Relaxed surfaces of N10Zr10O (P3)

Miller indices refer to the conventional cell with roughly a = 5.6 Å, c = 28.7 Å. A slab's termination, or an adsorbate's site, needn't be the most stable one. Unless it was free, the lattice is the bulk crystal's, which may come from another functional.

A (01-12) slab (90 N, 9 O and 90 Zr atoms), relaxed in r2SCAN with the first 72 atoms held:
189
Lattice="5.5775 0 0 0 30.4741 0 0 0 28.6264" pbc="T T F"
N 0 13.165 11.809
Zr 0.991 28.583 11.754
Zr 1.849 22.977 11.908
N 0.822 7.577 11.964
Zr 2.789 17.43 12.081
O 3.621 2.366 12.188
N 4.661 27.235 12.199
Zr 3.723 11.827 12.259
N 0 21.715 12.346
Zr 0 1.1 12.446
N 0.928 16.143 12.51
Zr 2.789 25.994 12.614
N 0 10.491 12.703
Zr 3.722 20.47 12.757
N 4.778 5.096 12.924
Zr 4.648 14.914 12.925
N 1.774 30.424 12.884
Zr 2.789 4.462 13.02
N 0.924 24.791 13.018
Zr 1.892 9.291 13.089
N 1.861 19.216 13.186
Zr 3.692 29.073 13.223
N 2.789 13.678 13.335
Zr 4.667 23.492 13.449
O 1.113 2.829 13.572
N 3.76 8.124 13.599
Zr 0 17.941 13.608
N 1.853 27.749 13.736
Zr 0.929 12.335 13.778
Zr 0 6.893 13.905
N 2.789 22.246 13.866
Zr 2.789 1.466 14.022
N 3.718 16.654 14.04
Zr 0 26.579 14.116
N 2.789 11.001 14.23
N 4.647 0.413 14.269
Zr 0.923 20.982 14.289
N 1.699 5.59 14.402
Zr 1.857 15.423 14.448
N 3.723 25.302 14.547
Zr 4.644 9.817 14.663
N 4.644 19.724 14.709
Zr 0 4.08 14.845
O 3.632 3.286 14.94
N 0.995 8.575 14.95
N 0 14.189 14.862
Zr 0.894 29.618 14.851
Zr 1.851 24.008 14.993
Zr 2.789 18.455 15.134
N 4.642 28.253 15.242
Zr 3.714 12.848 15.314
N 0 22.736 15.4
Zr 2.789 7.046 15.552
N 0.931 17.164 15.564
Zr 2.789 27.087 15.644
N 4.677 6.029 15.715
N 0 11.526 15.752
Zr 3.721 21.494 15.822
N 1.946 0.97 15.936
Zr 4.65 15.934 15.975
Zr 1.83 10.31 16.136
N 0.931 25.809 16.065
N 1.862 20.234 16.233
Zr 3.78 30.114 16.335
N 2.789 14.696 16.39
N 3.611 9.109 16.545
Zr 4.638 24.508 16.489
Zr 0 18.961 16.662
O 0.833 3.897 16.769
Zr 0.935 13.358 16.84
N 1.872 28.767 16.78
N 2.789 23.246 16.928
Zr 5.411 15.868 7.62
O 1.025 0.899 7.836
Zr 1.188 10.332 7.816
N 1.484 25.778 7.78
N 2.566 20.128 7.937
N 3.746 14.689 8.024
N 2.887 9.158 8.179
Zr 5.477 24.438 8.154
Zr 2.816 30.231 8.151
Zr 0.944 18.933 8.27
N 1.982 3.605 8.449
Zr 1.949 13.407 8.372
N 4.499 28.975 8.351
Zr 4.784 7.949 8.542
N 4.635 17.6 8.545
N 3.675 23.275 8.57
Zr 0.246 2.807 8.672
Zr 0.684 27.385 8.746
N 0.108 12.115 8.754
Zr 2.004 21.879 8.848
O 3.902 1.265 8.985
Zr 2.794 16.369 9.031
N 0.872 6.626 9.109
N 4.588 26.114 9.165
Zr 2.582 5.382 9.337
Zr 3.803 10.84 9.269
N 0.028 20.59 9.319
N 0.908 15.084 9.396
Zr 2.697 25.025 9.365
Zr 0.036 30.359 9.448
Zr 3.744 19.377 9.545
N 0.058 9.501 9.644
N 4.477 4.087 9.718
N 1.879 29.285 9.671
Zr 4.722 13.787 9.782
N 0.896 23.716 9.913
Zr 1.923 8.302 10.022
N 1.847 18.196 10.092
N 3.823 7.103 10.237
N 2.813 12.679 10.247
Zr 2.919 2.69 10.262
Zr 3.696 28.045 10.285
O 0.838 1.824 10.417
Zr 4.659 22.387 10.353
Zr 0.013 16.87 10.545
N 1.825 26.702 10.615
Zr 0.973 11.31 10.74
N 2.794 21.186 10.755
Zr 5.467 5.627 10.909
N 3.707 15.628 10.96
N 1.931 4.607 11.113
Zr 5.556 25.468 11.121
N 2.822 10.013 11.186
Zr 0.951 19.933 11.266
Zr 1.853 14.397 11.353
N 4.726 29.92 11.364
N 3.701 24.229 11.482
Zr 4.651 8.808 11.566
N 4.645 18.68 11.631
Zr 2.736 2.63 17.061
N 3.729 17.719 17.104
Zr 0.013 27.529 17.24
N 2.766 12.037 17.294
Zr 0.909 22.022 17.311
N 4.514 1.466 17.506
N 1.991 6.616 17.453
Zr 1.878 16.483 17.454
Zr 5.522 5.988 17.62
Zr 4.627 10.878 17.626
N 3.735 26.305 17.598
Zr 0.865 0.122 17.794
N 4.638 20.747 17.827
N 0.026 15.219 17.936
Zr 1.854 25.06 18.028
O 3.86 4.34 18.155
N 0.957 9.644 18.176
Zr 2.761 19.551 18.245
Zr 3.714 13.894 18.343
N 4.638 29.253 18.341
Zr 2.868 8.48 18.51
N 0.014 23.751 18.484
Zr 5.506 3.043 18.701
N 0.959 18.217 18.68
Zr 2.731 28.191 18.772
N 1.774 1.9 18.918
N 5.537 12.593 18.938
N 4.455 7.139 18.993
Zr 3.694 22.569 19.032
Zr 2.604 5.746 19.25
Zr 4.741 16.9 19.218
N 0.974 26.835 19.174
O 0.825 4.834 19.275
N 1.828 21.341 19.254
Zr 3.688 0.629 19.414
Zr 1.766 11.374 19.395
N 2.832 15.815 19.402
Zr 4.632 25.559 19.543
N 3.727 10.189 19.556
Zr 5.421 20.053 19.726
Zr 1.147 14.482 19.817
Zr 0.18 8.681 19.938
N 1.803 29.767 19.855
N 3.755 18.665 20
N 2.799 24.33 20.04
N 1.808 7.511 20.093
N 2.819 13.025 20.235
Zr 5.487 28.527 20.198
Zr 0.916 23.001 20.303
N 4.793 2.128 20.402
Zr 1.961 17.436 20.424
N 3.698 27.23 20.544
Zr 4.552 11.724 20.629
N 4.867 21.799 20.636
Zr 0.872 1.002 20.758
N 0.357 16.141 20.793
N 0.625 10.528 20.933
Zr 2.024 26.071 20.941

A (01-15) slab (90 N, 9 O and 90 Zr atoms), relaxed in r2SCAN with the first 77 atoms held:
189
Lattice="5.5775 0 0 -2.7888 37.6647 0 0 0 27.3192" pbc="T T F"
N 0 24.194 11.478
Zr 2.789 1.443 11.605
N 0 13.958 11.638
Zr 0 19.058 11.573
N 1.889 3.575 11.703
Zr 1.892 8.751 11.774
N -0.917 31.328 11.811
Zr 2.789 36.373 11.791
Zr -0.938 26.245 11.884
O 0.843 0.738 11.983
Zr -0.927 15.988 12.038
N -0.928 21.124 11.95
Zr -1.885 33.413 12.094
N 2.789 10.759 12.213
N -1.858 28.313 12.224
Zr 3.711 23.17 12.332
N 3.717 18.016 12.442
N -0.931 35.483 12.406
Zr 3.714 12.874 12.548
N 3.76 7.85 12.676
N 2.789 25.209 12.727
Zr 2.789 30.323 12.65
Zr 2.789 20.091 12.808
N 2.789 14.988 12.876
Zr 4.644 9.815 13.048
Zr 1.849 27.257 13.094
N 1.853 32.367 13.055
N 4.778 4.785 13.151
N 1.855 22.153 13.182
Zr 1.859 17.023 13.276
Zr 0 6.816 13.409
N 0 11.803 13.438
Zr 0.894 34.514 13.412
O 3.621 1.974 13.462
Zr 2.789 4.229 13.473
N 0.924 29.35 13.466
Zr 0.933 24.207 13.573
N 0.929 19.051 13.68
N 0.995 8.763 13.768
Zr 0.935 13.906 13.783
Zr 0 31.416 13.835
N 1.946 36.61 13.755
Zr 0 21.127 14.041
N 0 26.242 13.963
N 0 16.022 14.11
Zr 0 0.89 14.165
Zr 1.83 10.811 14.24
N 1.699 5.784 14.348
Zr -0.911 28.299 14.341
N -0.936 33.385 14.274
N -0.927 23.184 14.416
Zr -0.932 18.053 14.509
O 1.113 2.911 14.583
Zr -1.797 35.517 14.612
N 2.789 12.825 14.683
N -1.855 30.384 14.703
Zr -1.855 25.232 14.799
Zr 2.789 7.559 14.887
N 3.72 20.081 14.913
Zr 3.718 14.933 15.013
N -1.015 37.644 14.992
N 3.611 9.842 15.059
Zr 2.789 32.447 15.072
N 2.789 27.291 15.184
Zr 0 4.54 15.311
N 2.789 17.055 15.345
Zr 2.789 22.155 15.28
N 4.677 6.672 15.41
Zr 2.789 1.806 15.498
Zr 4.681 11.848 15.481
N 1.872 34.425 15.518
Zr 1.851 29.343 15.59
O 3.632 3.835 15.689
Zr 1.861 19.086 15.744
N 1.861 24.221 15.657
Zr 0.903 36.51 15.8
N 0 13.856 15.92
N 3.447 13.991 7.649
N 2.552 21.236 7.934
Zr 2.673 15.888 8.026
Zr 5.056 5.682 8.18
N 1.721 17.906 8.294
Zr 1.693 23.09 8.304
Zr 1.893 12.873 8.417
N 0.2 7.598 8.539
N 0.778 25.173 8.563
Zr 1.052 19.936 8.651
N 0.962 14.862 8.764
Zr 0.952 9.705 8.956
N 0.017 22.146 9.032
N 0.973 4.786 9.112
Zr -0.074 27.168 9.066
N 0.012 11.835 9.169
Zr -0.005 17.014 9.22
Zr -0.907 13.829 9.398
N -1.013 29.296 9.353
N -0.861 19.067 9.466
Zr -0.919 24.222 9.514
N 1.941 1.748 9.586
Zr 2.716 3.631 9.628
Zr 1.903 6.737 9.571
Zr 3.762 21.076 9.65
N 2.788 8.774 9.685
N -1.815 26.288 9.768
Zr -1.755 31.326 9.823
N 3.875 5.683 9.854
N 3.682 15.901 9.946
O -1.805 36.688 9.922
Zr 0.153 1.062 9.956
Zr 3.741 10.789 10.118
N -0.779 33.448 10.079
N 2.763 23.123 10.198
Zr 2.867 28.34 10.221
Zr 2.848 18.044 10.29
N 2.797 12.911 10.354
Zr 4.62 7.793 10.48
Zr 1.922 25.271 10.54
N 1.944 30.413 10.514
Zr -0.137 35.436 10.506
N 4.479 2.67 10.559
N 1.882 20.096 10.642
O 1.122 37.476 10.833
Zr 1.861 14.934 10.851
N 0.015 9.748 10.975
N 0.908 27.272 11.002
Zr 0.962 32.47 10.993
Zr 0.946 22.132 11.12
Zr -0.018 4.433 11.193
N 0.935 16.984 11.199
Zr 0.935 11.83 11.322
Zr 0.125 29.398 11.27
N 1.763 34.55 11.28
N 0.849 6.747 11.369
N 0.932 31.412 15.971
N 4.667 0.895 16.096
Zr 0.86 26.236 16.106
N 0.912 21.132 16.197
Zr 0.948 15.97 16.267
N 0.971 10.928 16.383
N 0.03 28.327 16.428
Zr -0.114 23.201 16.541
Zr -0.085 33.378 16.46
N -0.021 18.151 16.57
N 1.958 7.765 16.827
N -0.903 35.457 16.821
Zr 1.91 12.984 16.913
N -0.988 25.219 16.903
Zr -1.041 30.334 16.863
Zr 2.863 9.961 17.146
N 2.861 14.918 17.128
Zr -1.872 37.542 17.126
O 0.811 4.873 17.187
Zr -0.988 20.157 17.163
Zr -1.876 27.327 17.198
N -1.941 32.399 17.177
Zr -0.113 7.297 17.259
Zr 3.705 16.965 17.374
N 3.672 22.205 17.407
N 1.99 1.979 17.458
N 3.766 11.879 17.47
Zr 2.72 34.493 17.455
Zr 2.756 24.346 17.642
N 2.754 29.386 17.721
N 2.741 19.088 17.845
N 1.851 36.45 17.943
Zr 2.935 3.886 17.978
Zr -0.791 14.004 17.95
Zr 1.821 31.521 17.971
N 4.422 8.851 18.075
Zr 1.816 21.064 18.15
N 1.956 26.353 18.089
Zr 3.847 0.872 18.22
N -0.157 16.049 18.304
O 3.906 5.902 18.375
Zr 0.168 10.718 18.362
Zr 1.117 28.282 18.361
N 1.028 33.532 18.372
Zr 0.9 18.044 18.526
N 0.704 12.736 18.605
Zr 0.124 35.645 18.689
N 4.674 2.87 18.838
Zr 2.566 7.638 18.789
N 1.763 9.577 18.927
N 0.197 19.944 18.892
Zr 0.102 4.737 19.089
O 0.824 6.717 19.21
N -0.674 37.556 19.214
Zr 1.031 1.823 19.344
N 1.783 3.763 19.672

A (10-15) slab (90 N, 9 O and 90 Zr atoms), relaxed in r2SCAN with the first 84 atoms held:
189
Lattice="5.5775 0 0 2.7888 37.6647 0 0 0 28.4095" pbc="T T F"
Zr 3.721 14.907 11.753
N 3.72 20.061 11.847
N 2.789 2.5 11.868
Zr 3.78 25.186 11.948
Zr 4.648 7.728 12.044
N 4.649 12.859 12.137
O 3.621 30.147 12.093
Zr 4.667 17.976 12.209
Zr 1.855 0.478 12.323
N 4.642 23.061 12.278
Zr 2.789 28.114 12.289
N 4.488 33.05 12.294
N 5.578 5.698 12.442
Zr 5.578 10.802 12.511
N 5.578 15.918 12.589
Zr 5.578 21.09 12.715
N 3.611 36.168 12.706
Zr 0.935 3.579 12.772
N 0.928 8.726 12.873
N 1.946 26.224 12.871
Zr 6.511 13.883 12.979
N 5.578 1.467 13.103
N 6.501 19.024 13.089
Zr 6.481 24.193 13.136
Zr 2.789 34.157 13.142
O 6.691 29.211 13.214
Zr 1.857 6.698 13.276
N 1.855 11.83 13.368
N 7.466 32.163 13.356
Zr 1.851 16.932 13.458
N 1.853 22.043 13.496
Zr 7.408 37.147 13.514
N 2.789 4.664 13.676
Zr 2.789 9.766 13.743
N 2.789 14.885 13.824
Zr 2.789 19.999 13.901
Zr 3.718 2.551 14.002
N 6.549 35.063 14.03
N 3.718 7.692 14.11
N 4.563 25.19 14.108
Zr 5.578 32.835 14.136
Zr 3.711 12.847 14.219
N 2.789 0.447 14.349
N 3.723 17.99 14.326
O 3.632 28.286 14.32
Zr 2.789 30.537 14.314
Zr 4.65 5.666 14.512
Zr 3.683 23.092 14.454
N 4.651 10.799 14.602
Zr 4.638 15.92 14.669
N 4.661 21.003 14.74
N 4.778 30.953 14.804
Zr 4.681 36.11 14.756
N 5.578 3.633 14.913
Zr 2.789 26.166 14.858
Zr 5.578 28.783 14.947
Zr 5.578 8.734 14.979
N 5.578 13.87 15.074
N 3.784 34.15 15.122
Zr 0.925 1.513 15.244
Zr 5.578 19.027 15.187
N 1.858 24.254 15.229
N 0.931 6.661 15.344
Zr 0.933 11.81 15.459
N 6.508 16.964 15.554
N 2.789 37.068 15.575
Zr 6.569 22.089 15.654
Zr 1.859 4.631 15.75
N 1.861 9.762 15.843
O 6.41 27.05 15.8
Zr 1.878 14.879 15.916
N 1.853 19.964 15.984
Zr 5.578 25.017 15.996
N 7.277 29.953 16
Zr 7.432 35.045 16.029
N 2.789 2.601 16.149
Zr 2.789 7.705 16.217
N 2.789 12.82 16.295
Zr 2.789 17.993 16.421
N 6.4 33.071 16.413
Zr 3.723 0.481 16.479
N 3.717 5.629 16.579
N 4.734 23.127 16.578
Zr 3.722 10.785 16.686
N 5.777 9.617 7.669
Zr 0.884 7.703 8.037
N 5.391 5.694 8.215
Zr 1.815 10.718 8.415
N 2.082 15.876 8.597
Zr 4.556 3.782 8.695
N 2.747 8.748 8.728
Zr 2.77 13.968 8.896
N 3.649 1.628 9.042
Zr 3.693 6.682 9.204
N 3.696 11.867 9.17
N 2.814 4.58 9.415
Zr 4.585 9.818 9.402
Zr 3.674 16.944 9.366
N 3.956 22.03 9.549
Zr 5.537 37.182 9.539
N 4.616 14.92 9.661
O 4.074 32.176 9.734
N 4.687 35.309 9.745
Zr 1.97 2.589 9.919
Zr 4.61 20.13 9.87
N 5.558 7.802 9.992
Zr 5.487 12.861 10.043
N 5.572 18.034 10.081
N 1.056 0.49 10.234
Zr 0.948 5.624 10.282
Zr 5.535 23.118 10.284
N 0.907 10.8 10.367
Zr 6.469 16.008 10.363
Zr 5.432 33.434 10.545
N 5.575 3.569 10.562
N 7.084 28.241 10.641
N 6.459 21.088 10.65
O 6.461 31.226 10.699
Zr 2.886 35.865 10.673
Zr 1.843 8.775 10.829
N 1.857 13.907 10.835
Zr 4.756 1.519 10.941
Zr 6.381 26.289 10.927
Zr 1.763 19.024 10.982
N 1.861 24.165 10.988
N 7.552 34.007 11.024
Zr 2.769 31.888 11.163
N 2.773 6.724 11.255
Zr 2.788 11.827 11.3
N 2.764 16.963 11.326
Zr 2.751 22.235 11.342
Zr 5.687 29.447 11.382
N 6.576 37.236 11.37
N 4.578 27.251 11.512
Zr 3.731 4.611 11.592
N 3.73 9.77 11.627
N 3.709 15.912 16.8
Zr 3.684 21.076 16.829
N 5.558 36.1 16.828
O 3.864 26.123 16.854
N 4.651 29.103 17.025
Zr 5.534 31.029 16.996
Zr 4.679 3.492 17.12
N 4.671 8.723 17.115
Zr 4.652 13.844 17.135
Zr 4.609 34.099 17.053
N 4.652 18.954 17.18
N 5.584 1.496 17.406
Zr 5.664 6.647 17.434
N 5.587 11.773 17.601
Zr 5.583 16.906 17.599
Zr 3.71 37.071 17.577
N 0.964 4.575 17.814
Zr 2.656 29.544 17.812
N 3.886 32.153 17.757
N 1.748 22.089 17.892
Zr 5.518 27.416 18.006
N 2.908 34.997 17.96
Zr 1.893 2.584 18.124
Zr 0.966 9.678 18.072
N 6.521 14.886 18.067
O 6.272 25.103 18.061
Zr 6.442 20.025 18.154
N 1.867 7.655 18.334
Zr 7.709 32.836 18.273
Zr 1.948 12.821 18.388
N 1.863 17.867 18.451
Zr 5.418 23.234 18.477
N 7.452 27.813 18.49
Zr 2.814 5.562 18.57
N 6.891 31.035 18.575
Zr 2.928 26.022 18.729
N 2.823 10.753 18.774
N 3.487 3.643 18.879
N 4.55 21.157 18.945
Zr 2.841 15.866 19.038
Zr 3.764 8.741 19.072
Zr 3.713 19.005 19.236
N 3.738 13.816 19.259
Zr 4.667 11.716 19.541
O 3.678 23.874 19.499
N 4.391 26.934 19.531
N 4.681 16.925 19.705
Zr 2.808 21.946 19.658
N 5.356 9.805 19.838
Zr 5.617 14.961 20.023
N 2.019 19.994 20.188
Zr 6.534 17.976 20.401
N 1.651 16.058 20.766

A (11-21) slab (120 N, 12 O and 120 Zr atoms), relaxed in r2SCAN with the first 170 atoms held:
252
Lattice="9.6605 0 0 -4.8303 29.0366 0 0 0 31.0808" pbc="T T F"
N -3.22 21.205 11.713
N 0 21.183 11.715
N 3.22 21.183 11.715
O 3.214 2.806 11.805
Zr 4.795 9.13 11.94
Zr 8.072 9.128 11.915
Zr 1.624 9.134 11.977
Zr -1.661 27.939 11.961
Zr 4.887 27.94 11.971
Zr 1.605 27.948 12.058
N 1.552 5.207 12.162
N 4.998 5.226 12.35
N -1.604 23.964 12.382
N 1.608 23.963 12.375
N 4.826 23.964 12.385
N 7.941 5.235 12.451
N 4.78 0.369 12.704
N 0 10.474 12.748
N 3.22 10.49 12.747
N 6.44 10.475 12.748
N 8.15 0.377 12.787
Zr -1.604 19.968 12.77
Zr 1.611 19.967 12.759
Zr 4.824 19.968 12.769
N 1.562 0.386 12.875
Zr 0 6.324 13.149
Zr 6.44 6.699 13.112
N -3.22 26.621 13.071
N -0.011 26.619 13.052
N 3.231 26.619 13.052
N -1.612 15.961 13.152
N 1.611 15.961 13.154
N 4.831 15.96 13.151
Zr 3.22 4.683 13.307
Zr 6.44 3.747 13.397
Zr -0.017 22.691 13.429
Zr 3.236 22.691 13.427
Zr -1.613 11.964 13.534
Zr 1.608 11.965 13.543
Zr 4.836 11.965 13.538
Zr -3.219 22.693 13.456
Zr 3.22 1.539 13.61
Zr 0 1.69 13.596
N 8.065 8.036 13.809
N 0.003 18.737 13.821
N 3.216 18.737 13.82
N 6.441 18.737 13.814
N 1.51 8.05 13.958
N 4.916 8.053 13.982
Zr 1.61 25.406 14.109
Zr -1.61 25.482 14.102
Zr 4.83 25.485 14.102
Zr -0.003 14.759 14.203
Zr 3.221 14.758 14.2
Zr 6.442 14.759 14.205
O 1.772 3.048 14.312
O 4.674 3.047 14.301
N -1.61 21.451 14.491
N 1.61 21.473 14.489
N 4.83 21.451 14.491
O 8.044 3.074 14.581
Zr -0.036 9.398 14.715
Zr 3.242 9.396 14.691
Zr 0.056 28.208 14.746
Zr 3.169 28.207 14.737
Zr 6.454 9.402 14.753
Zr -3.226 28.216 14.834
N 6.382 5.475 14.938
Zr -1.61 17.49 14.873
Zr 1.61 17.494 14.873
Zr 4.83 17.489 14.873
N 0.168 5.493 15.126
N 3.111 5.503 15.227
N -3.222 24.231 15.15
N -0.004 24.232 15.161
N 3.226 24.232 15.158
N 1.61 13.549 15.253
N -1.61 13.552 15.253
N 4.83 13.552 15.253
N -0.051 0.637 15.479
N 1.61 10.743 15.524
N 4.83 10.742 15.524
N -1.61 10.758 15.523
Zr -3.22 20.234 15.535
Zr -0.006 20.235 15.545
Zr 3.226 20.235 15.546
N 3.319 0.645 15.563
N 6.392 0.653 15.65
N -1.599 26.887 15.828
N 1.61 26.889 15.847
N 4.819 26.887 15.828
Zr 4.83 6.591 15.925
Zr 1.61 6.967 15.888
N 0.001 16.228 15.927
N 3.218 16.228 15.928
N 6.441 16.229 15.93
Zr 8.05 4.95 16.083
Zr 1.61 4.014 16.173
Zr -1.594 22.958 16.203
Zr 1.611 22.961 16.232
Zr 4.814 22.959 16.205
Zr 0.005 12.233 16.314
Zr 3.217 12.232 16.31
Zr 6.438 12.233 16.319
Zr 8.05 1.807 16.386
Zr 4.83 1.958 16.372
N 3.234 8.304 16.585
N -1.614 19.005 16.596
N 1.611 19.005 16.59
N 4.834 19.005 16.597
N 6.34 8.318 16.734
N 0.086 8.321 16.758
Zr -3.22 25.674 16.885
Zr 0 25.752 16.877
Zr 3.22 25.75 16.878
Zr -1.609 15.026 16.976
Zr 1.611 15.027 16.981
Zr 4.828 15.027 16.978
O -0.156 3.315 17.077
O 6.602 3.316 17.088
N -3.22 21.741 17.264
N 0 21.719 17.267
N 3.22 21.719 17.267
O 3.214 3.342 17.356
Zr -1.589 9.664 17.467
Zr 1.624 9.67 17.528
Zr 4.795 9.666 17.491
Zr -1.661 28.475 17.513
Zr 4.887 28.476 17.522
Zr 0 17.757 17.649
Zr 3.22 17.758 17.649
Zr 6.44 17.762 17.648
Zr 1.605 28.484 17.61
N 1.552 5.743 17.714
N 4.998 5.761 17.902
N -1.604 24.5 17.934
N 1.608 24.499 17.926
N 4.826 24.5 17.937
N 7.941 5.771 18.003
N 0 13.819 18.029
N 3.22 13.82 18.029
N 6.44 13.817 18.029
N 4.78 0.905 18.255
N 8.15 0.913 18.339
N 0 11.01 18.3
N 3.22 11.025 18.298
N 6.44 11.011 18.3
Zr -1.604 20.503 18.322
Zr 1.611 20.502 18.311
Zr 4.824 20.503 18.321
N 1.562 0.921 18.426
Zr 0 6.859 18.7
Zr 6.44 7.235 18.664
N -1.612 16.496 18.704
N 1.611 16.496 18.706
N 4.831 16.496 18.703
Zr 6.44 4.282 18.949
Zr 3.22 5.218 18.859
Zr -3.219 23.229 19.007
Zr -0.017 23.226 18.981
Zr 3.236 23.226 18.979
Zr 0 2.226 19.147
Zr -1.613 12.5 19.086
Zr 1.608 12.501 19.095
Zr 4.836 12.501 19.089
Zr 3.22 2.075 19.162
N 8.065 8.572 19.361
N 0.003 19.273 19.373
N 3.216 19.273 19.372
N 6.441 19.272 19.366
N 0.009 26.124 7.865
N 3.211 26.1 7.86
N -3.223 26.213 7.901
Zr 1.601 24.995 8.571
Zr -1.636 25.076 8.583
Zr 4.86 25.062 8.578
Zr 0.037 27.636 9.323
Zr 3.177 27.606 9.305
Zr -3.223 27.794 9.356
N 6.369 5.341 9.52
N -3.219 23.643 9.594
N 0 23.639 9.64
N 3.218 23.635 9.648
N 0.173 4.941 9.751
N 3.001 5.102 9.869
N 4.704 29.02 9.891
N 3.367 0.069 9.951
N 6.404 0.141 10.01
Zr 1.532 6.497 10.277
N 1.607 26.324 10.281
N 4.825 26.338 10.266
N -1.607 26.359 10.268
Zr 4.789 6.082 10.411
Zr 7.882 4.602 10.492
Zr 1.565 3.704 10.653
Zr -1.614 22.504 10.757
Zr 1.611 22.496 10.779
Zr 4.835 22.502 10.76
Zr 8.118 1.246 10.895
Zr 4.768 1.372 10.878
N 3.163 8.038 10.904
N 0.086 7.833 11.331
N 6.333 7.893 11.349
O 6.646 2.808 11.412
Zr -3.221 25.133 11.365
Zr 0.001 25.2 11.357
Zr 3.218 25.199 11.36
O -0.125 2.646 11.555
N 1.506 8.614 19.524
N 4.95 8.671 19.515
O 1.764 3.458 19.717
O 4.547 3.75 19.729
O 8.076 3.439 19.793
Zr 0.001 15.317 19.803
Zr 3.22 15.321 19.801
Zr 6.441 15.323 19.804
N -1.611 22.105 20.113
N 1.61 22.095 20.098
N 4.832 22.104 20.109
Zr 3.213 9.921 20.176
Zr 0.002 9.987 20.199
Zr 6.435 10.063 20.214
Zr -1.609 18.011 20.414
Zr 1.61 18.012 20.418
Zr 4.829 18.011 20.413
N -1.611 14.069 20.829
N 1.611 14.067 20.83
N 4.833 14.07 20.829
Zr -3.22 20.715 20.993
Zr 0.002 20.708 21.003
Zr 3.218 20.707 21.002
N 1.617 11.242 21.138
N 4.82 11.25 21.139
N -1.601 11.262 21.177
N -0.001 16.774 21.534
N 3.222 16.772 21.534
N 6.441 16.776 21.531
Zr 3.221 12.755 21.742
Zr -0.001 12.77 21.756
Zr 6.445 12.787 21.764
N -1.611 19.599 22.176
N 1.611 19.607 22.173
N 4.831 19.6 22.176
Zr -1.606 15.342 22.708
Zr 1.614 15.329 22.704
Zr 4.824 15.334 22.706
Zr 0.003 18.333 22.99
Zr 3.219 18.331 22.989
Zr 6.44 18.339 22.985
N 0 14.19 23.286
N 3.221 14.175 23.277
N 6.442 14.202 23.29
